Relaxed crystal structures

TiVH4 (I41/amd), relaxed in r2SCAN:
{"group": "I4_1/amd", "origin": 2, "cell": {"a": 4.292, "c": 8.857}, "sites": [["Ti", "4a", 0, 0.75, 0.125], ["V", "4b", 0, 0.25, 0.375], ["H", "16f", 0.2603, 0, 0]]}

TiCoH4 (P4/mmm), relaxed in r2SCAN:
{"group": "P4/mmm", "cell": {"a": 2.972, "c": 4.162}, "sites": [["Ti", "1a", 0, 0, 0], ["Co", "1d", 0.5, 0.5, 0.5], ["H", "4i", 0, 0.5, 0.2878]]}

VCrH4 (R-3m), relaxed in r2SCAN:
{"group": "R-3m", "cell": {"a": 3.055, "c": 14.672}, "sites": [["V", "3a", 0, 0, 0], ["Cr", "3b", 0, 0, 0.5], ["H", "6c", 0, 0, 0.1239], ["H", "6c", 0, 0, 0.3717]]}

VCrH4 (I41/amd), relaxed in r2SCAN:
{"group": "I4_1/amd", "origin": 2, "cell": {"a": 4.271, "c": 8.459}, "sites": [["V", "4a", 0, 0.75, 0.125], ["Cr", "4b", 0, 0.25, 0.375], ["H", "16f", 0.2481, 0, 0]]}
